Relaxed structures: R-3c AlF3(01-12) on P212121 Ag2GeO3(010)

2 cells of AlF3(01-12) on 1 of Ag2GeO3(010), with [2-1-10] along [100]; the film is strained by +5.0% and −3.0% in the plane and −0.4% along its normal. The learned potential PET-MAD placed the film on the substrate, for up to three pairs of terminations. DFT then relaxed up to 6 Å on each side of the interface, with the rest of the substrate held and the rest of the film rigid, and the same atoms of each slab alone.

The interface (28 Ag, 24 Al, 72 F, 14 Ge and 42 O atoms), relaxed in r2SCAN+rVV10:
180
Lattice="4.6517 0 0 0 10.4887 0 0 0 60.48" pbc="T T F"
O 0.366 6.153 7.074
Ag 2.047 7.225 7.607
Ge 4.376 5.913 8.649
O 3.177 4.633 8.795
O 3.622 7.516 9.026
Ag 0.585 9.147 8.988
O 0.866 5.697 10.014
O 1.341 2.867 10.165
Ge 2.114 4.421 10.195
Ag 2.701 1.278 10.307
O 4.02 10.147 10.592
Ag 2.34 7.885 10.716
O 2.906 4.716 11.722
Ag 4.555 2.889 11.898
Ag 4.2 6.387 12.127
Ge 0.095 9.814 12.131
O 0.832 8.23 12.233
O 1.286 0.6 12.436
O 3.612 9.851 13.504
O 3.252 2.217 13.717
Ge 2.432 0.672 13.79
Ag 1.905 3.928 13.81
Ag 2.239 7.612 13.955
O 0.688 5.657 14.08
O 1.638 0.413 15.304
Ag 0.087 2.368 15.428
Ge 4.545 5.916 15.593
Ag 0.421 9.172 15.574
O 3.725 7.462 15.667
O 3.365 4.606 15.879
O 1.039 5.882 16.97
O 1.399 3.027 17.182
Ag 2.747 1.316 17.275
Ge 2.22 4.573 17.255
Ag 2.413 8.121 17.42
O 3.964 10.076 17.545
O 3.014 4.832 18.769
Ag 4.565 2.877 18.894
Ag 4.231 6.561 19.039
O 0.927 8.271 19.132
Ge 0.106 9.817 19.058
O 1.286 0.638 19.344
O 3.612 9.851 20.435
O 3.252 2.217 20.647
Ge 2.432 0.672 20.721
Ag 1.905 3.928 20.74
Ag 2.239 7.612 20.885
O 0.688 5.657 21.01
O 1.638 0.413 22.234
Ag 0.087 2.368 22.359
Ge 4.545 5.916 22.524
Ag 0.421 9.172 22.504
O 3.725 7.462 22.597
O 3.365 4.606 22.809
O 1.039 5.882 23.9
O 1.399 3.027 24.112
Ag 2.747 1.316 24.206
Ge 2.22 4.573 24.186
Ag 2.413 8.121 24.351
O 3.964 10.076 24.476
O 3.014 4.832 25.699
Ag 4.565 2.877 25.824
Ag 4.231 6.561 25.969
Ge 0.106 9.817 25.989
O 0.927 8.271 26.063
O 1.286 0.638 26.275
O 3.605 9.882 27.351
O 3.137 2.283 27.499
Ge 2.428 0.693 27.617
Ag 1.901 4.197 27.689
Ag 2.325 7.635 27.976
O 0.701 5.929 28.187
Ag 4.642 2.626 28.977
O 1.629 0.41 29.123
Ag 0.382 9.278 29.526
Ge 4.641 6.182 29.768
O 3.757 7.672 29.801
O 3.532 4.805 30.003
O 1.506 3.085 30.412
Ag 2.861 1.115 30.763
Ge 2.195 4.556 31.124
O 1.182 5.974 31.077
Ag 4.565 3.019 31.903
O 2.658 3.845 32.669
F 3.85 0.82 32.755
F 3.708 6.376 32.775
F 1.095 2.078 34.021
F 1.104 7.392 34.037
F 0.808 9.931 34.001
F 0.665 4.722 34.055
Al 4.323 6.22 34.347
Al 4.389 0.929 34.407
Al 2.104 3.649 34.373
Al 1.989 8.789 34.643
F 3.421 2.425 34.759
F 3.403 7.782 34.829
F 3.056 10.218 34.811
F 2.993 5.125 34.924
F 0.247 0.837 36.133
F 1.55 3.474 36.12
F 0.236 6.196 36.128
F 1.403 8.747 36.262
F 3.013 1.898 37.504
F 3.435 4.524 37.52
F 2.988 7.159 37.515
F 3.4 9.766 37.515
Al 4.376 0.788 37.877
Al 2.054 3.415 37.853
Al 4.377 6.035 37.855
Al 2.032 8.649 37.937
F 0.687 2.291 38.226
F 1.106 4.926 38.216
F 0.66 7.537 38.29
F 1.086 10.166 38.285
F 3.871 0.697 39.605
F 2.559 3.315 39.607
F 3.871 5.942 39.605
F 2.559 8.56 39.607
F 1.115 1.685 40.958
F 0.656 4.305 40.965
F 1.115 6.929 40.958
F 0.656 9.549 40.965
Al 4.375 0.593 41.327
Al 2.046 3.211 41.325
Al 4.375 5.838 41.327
Al 2.046 8.456 41.325
F 3.439 2.125 41.687
F 2.975 4.746 41.683
F 3.439 7.369 41.687
F 2.975 9.99 41.683
F 1.545 3.112 43.048
F 1.545 8.356 43.048
F 0.233 0.486 43.05
F 0.233 5.73 43.05
F 2.982 1.475 44.408
F 3.441 4.1 44.401
F 2.982 6.72 44.408
F 3.441 9.344 44.401
Al 4.371 0.382 44.769
Al 2.049 3.008 44.77
Al 4.371 5.626 44.769
Al 2.049 8.252 44.77
F 0.649 1.916 45.126
F 1.113 4.539 45.13
F 0.649 7.16 45.126
F 1.113 9.784 45.13
F 3.871 0.282 46.491
F 2.559 2.9 46.493
F 3.871 5.527 46.491
F 2.559 8.145 46.493
F 1.115 1.27 47.844
F 1.115 6.514 47.844
F 0.656 3.89 47.851
F 0.656 9.134 47.851
Al 4.374 0.171 48.183
Al 4.374 5.415 48.183
Al 2.041 2.79 48.256
Al 2.041 8.035 48.256
F 3.436 1.683 48.592
F 2.993 4.313 48.591
F 3.436 6.927 48.592
F 2.993 9.558 48.591
F 0.31 0.072 49.871
F 0.31 5.316 49.871
F 1.547 2.697 50.007
F 1.547 7.941 50.007
F 2.998 1.09 51.322
F 3.304 3.866 51.337
F 2.998 6.334 51.322
F 3.304 9.111 51.337
Al 4.386 0.013 51.512
Al 4.386 5.257 51.512
Al 2.017 2.62 51.839
Al 2.017 7.864 51.839
F 0.632 1.42 52.089
F 0.925 4.111 52.133
F 0.632 6.665 52.089
F 0.925 9.355 52.133
F 2.605 2.529 53.398
F 2.605 7.774 53.398

The strained slab of R-3c AlF3(01-12) alone (24 Al and 72 F atoms), relaxed in r2SCAN+rVV10:
96
Lattice="4.6517 0 0 0 10.4887 0 0 0 34.56" pbc="T T F"
F 3.805 0.993 6.946
F 3.802 6.24 6.949
F 1.105 2.141 8.245
F 0.841 4.698 8.211
F 1.105 7.387 8.245
F 0.838 9.941 8.206
Al 4.387 0.929 8.503
Al 4.387 6.173 8.505
Al 2.019 3.539 8.822
Al 2.018 8.786 8.821
F 3.396 2.449 9.014
F 3.11 4.921 9.014
F 3.393 7.693 9.01
F 3.11 10.166 9.015
F 0.209 0.86 10.326
F 0.213 6.1 10.327
F 1.445 3.478 10.464
F 1.445 8.725 10.463
F 2.986 1.891 11.735
F 3.398 4.51 11.741
F 2.996 7.144 11.741
F 3.396 9.754 11.738
Al 4.364 0.773 12.074
Al 4.367 6.017 12.075
Al 2.033 3.391 12.151
Al 2.03 8.638 12.152
F 0.667 2.263 12.495
F 1.077 4.903 12.485
F 0.659 7.514 12.496
F 1.074 10.149 12.486
F 3.87 0.686 13.835
F 2.558 3.304 13.837
F 3.87 5.93 13.835
F 2.558 8.548 13.837
F 1.115 1.673 15.188
F 0.656 4.293 15.194
F 1.115 6.918 15.188
F 0.656 9.538 15.194
Al 4.374 0.582 15.557
Al 2.045 3.2 15.555
Al 4.374 5.826 15.557
Al 2.045 8.444 15.555
F 3.439 2.113 15.917
F 2.974 4.734 15.913
F 3.439 7.357 15.917
F 2.974 9.978 15.913
F 0.233 0.474 17.28
F 1.544 3.1 17.278
F 0.233 5.718 17.28
F 1.544 8.345 17.278
F 2.982 1.464 18.638
F 3.44 4.088 18.631
F 2.982 6.708 18.638
F 3.44 9.332 18.631
Al 4.371 0.37 18.998
Al 2.049 2.996 19
Al 4.371 5.615 18.998
Al 2.049 8.241 19
F 0.648 1.904 19.356
F 1.113 4.528 19.36
F 0.648 7.149 19.356
F 1.113 9.772 19.36
F 3.87 0.271 20.721
F 2.558 2.889 20.723
F 3.87 5.515 20.721
F 2.558 8.133 20.723
F 1.115 1.258 22.074
F 0.656 3.878 22.081
F 1.115 6.503 22.074
F 0.656 9.123 22.081
Al 4.373 0.159 22.413
Al 4.373 5.404 22.413
Al 2.041 2.779 22.485
Al 2.041 8.023 22.485
F 3.435 1.671 22.822
F 2.992 4.302 22.821
F 3.435 6.916 22.822
F 2.992 9.546 22.821
F 0.309 0.06 24.101
F 0.309 5.305 24.101
F 1.546 2.685 24.237
F 1.546 7.93 24.237
F 2.998 1.078 25.551
F 3.304 3.855 25.567
F 2.998 6.323 25.551
F 3.304 9.099 25.567
Al 4.386 0.001 25.741
Al 4.386 5.245 25.741
Al 2.016 2.608 26.069
Al 2.016 7.852 26.069
F 0.632 1.409 26.319
F 0.632 6.653 26.319
F 0.924 4.099 26.362
F 0.924 9.344 26.362
F 2.604 2.518 27.628
F 2.604 7.762 27.628

The interface (28 Ag, 24 Al, 72 F, 14 Ge and 42 O atoms), relaxed in r2SCAN+rVV10:
180
Lattice="4.6517 0 0 0 10.4887 0 0 0 60.48" pbc="T T F"
O 1.607 6.218 7.743
O 1.635 3.17 7.796
Ag 2.8 1.404 8.101
Ag 2.659 8.108 8.172
Ge 2.194 4.722 8.255
O 3.817 10.026 8.343
O 3.381 4.699 9.506
Ag 0.121 2.849 9.651
Ag 4.412 6.551 9.743
Ge 0.042 9.819 9.826
O 0.911 8.332 9.967
O 1.199 0.668 10.129
O 3.561 9.875 11.216
O 3.233 2.212 11.4
Ge 2.387 0.69 11.485
Ag 1.97 3.945 11.541
Ag 2.282 7.648 11.634
O 0.728 5.638 11.82
O 1.638 0.413 13.012
Ag 0.087 2.368 13.137
Ge 4.545 5.916 13.302
Ag 0.421 9.172 13.282
O 3.725 7.462 13.375
O 3.365 4.606 13.588
O 1.039 5.882 14.678
O 1.399 3.027 14.89
Ag 2.747 1.316 14.984
Ge 2.22 4.573 14.964
Ag 2.413 8.121 15.129
O 3.964 10.076 15.254
O 3.014 4.832 16.477
Ag 4.565 2.877 16.602
Ag 4.231 6.561 16.747
O 0.927 8.271 16.841
Ge 0.106 9.817 16.767
O 1.286 0.638 17.053
O 3.612 9.851 18.144
Ge 2.432 0.672 18.429
O 3.252 2.217 18.356
Ag 1.905 3.928 18.449
Ag 2.239 7.612 18.594
O 0.688 5.657 18.719
O 1.638 0.413 19.943
Ag 0.087 2.368 20.068
Ge 4.545 5.916 20.232
Ag 0.421 9.172 20.213
O 3.725 7.462 20.306
O 3.365 4.606 20.518
O 1.039 5.882 21.609
O 1.399 3.027 21.821
Ag 2.747 1.316 21.914
Ge 2.22 4.573 21.895
Ag 2.413 8.121 22.059
O 3.964 10.076 22.184
O 3.014 4.832 23.408
Ag 4.565 2.877 23.533
Ag 4.231 6.561 23.678
Ge 0.106 9.817 23.698
O 0.927 8.271 23.771
O 1.286 0.638 23.983
O 3.612 9.851 25.074
O 3.252 2.217 25.286
Ge 2.432 0.672 25.36
Ag 1.905 3.928 25.38
Ag 2.239 7.612 25.525
O 0.688 5.657 25.65
O 1.64 0.42 26.88
Ag 0.093 2.363 27.015
Ge 4.56 5.906 27.159
Ag 0.374 9.211 27.194
O 3.737 7.45 27.259
O 3.408 4.576 27.43
O 1.1 5.856 28.479
O 1.493 3.027 28.744
Ge 2.3 4.585 28.841
Ag 2.707 1.292 28.988
Ag 2.327 8.076 28.956
O 3.768 10.031 29.393
O 3.086 4.946 30.305
Ag 0.152 2.59 30.443
Ag 4.353 6.569 30.505
O 0.943 8.301 30.712
Ge 4.55 9.655 30.879
O 0.138 0.519 31.921
F 3.318 8.667 32.008
F 3.419 3.11 32.085
F 1.519 4.317 33.31
F 1.899 6.851 33.277
F 1.892 1.636 33.43
F 1.445 9.427 33.474
Al 0.515 0.511 33.687
Al 2.9 3.101 33.696
Al 2.857 8.399 33.715
Al 0.639 5.743 33.863
F 4.239 7.195 33.931
F 3.879 4.699 34.033
F 4.242 1.995 34.184
F 3.813 9.856 34.185
F 1.052 0.4 35.461
F 2.388 3.13 35.45
F 1.144 5.701 35.521
F 2.415 8.183 35.454
F 3.832 1.45 36.836
F 4.291 4.071 36.83
F 3.87 6.675 36.823
F 4.257 9.304 36.818
Al 0.564 0.333 37.17
Al 2.896 2.957 37.179
Al 0.583 5.571 37.234
Al 2.902 8.191 37.19
F 1.511 1.854 37.54
F 1.939 9.693 37.534
F 1.956 4.467 37.589
F 1.542 7.071 37.588
F 0.063 0.241 38.921
F 3.404 2.868 38.919
F 0.063 5.486 38.921
F 3.404 8.112 38.919
F 1.966 1.231 40.279
F 1.507 3.855 40.273
F 1.966 6.475 40.279
F 1.507 9.1 40.273
Al 0.577 0.138 40.639
Al 2.899 2.764 40.642
Al 0.577 5.382 40.639
Al 2.899 8.008 40.642
F 4.3 1.672 40.997
F 3.835 4.295 41.001
F 4.3 6.916 40.997
F 3.835 9.539 41.001
F 1.078 0.038 42.362
F 2.389 2.656 42.364
F 1.078 5.282 42.362
F 2.389 7.9 42.364
F 3.833 1.026 43.716
F 4.292 3.646 43.722
F 3.833 6.27 43.716
F 4.292 8.89 43.722
Al 2.903 2.552 44.083
Al 0.573 5.178 44.085
Al 2.903 7.797 44.083
Al 0.573 10.423 44.085
F 1.509 1.465 44.444
F 1.974 4.086 44.44
F 1.509 6.71 44.444
F 1.974 9.331 44.44
F 3.404 2.453 45.805
F 0.063 5.071 45.807
F 3.404 7.697 45.805
F 0.063 10.315 45.807
F 1.966 0.816 47.165
F 1.507 3.44 47.159
F 1.966 6.06 47.165
F 1.507 8.685 47.159
Al 2.9 2.341 47.497
Al 2.9 7.586 47.497
Al 0.582 4.961 47.57
Al 0.582 10.205 47.57
F 4.282 1.239 47.905
F 3.838 3.853 47.906
F 4.282 6.484 47.905
F 3.838 9.098 47.906
F 2.313 2.242 49.185
F 2.313 7.487 49.185
F 1.076 4.867 49.321
F 1.076 10.112 49.321
F 4.276 3.26 50.636
F 4.276 8.505 50.636
F 3.97 0.792 50.651
F 3.97 6.037 50.651
Al 2.888 2.183 50.826
Al 2.888 7.427 50.826
Al 0.606 4.79 51.153
Al 0.606 10.034 51.153
F 1.698 1.037 51.447
F 1.99 3.591 51.403
F 1.698 6.282 51.447
F 1.99 8.835 51.403
F 0.018 4.7 52.712
F 0.018 9.944 52.712
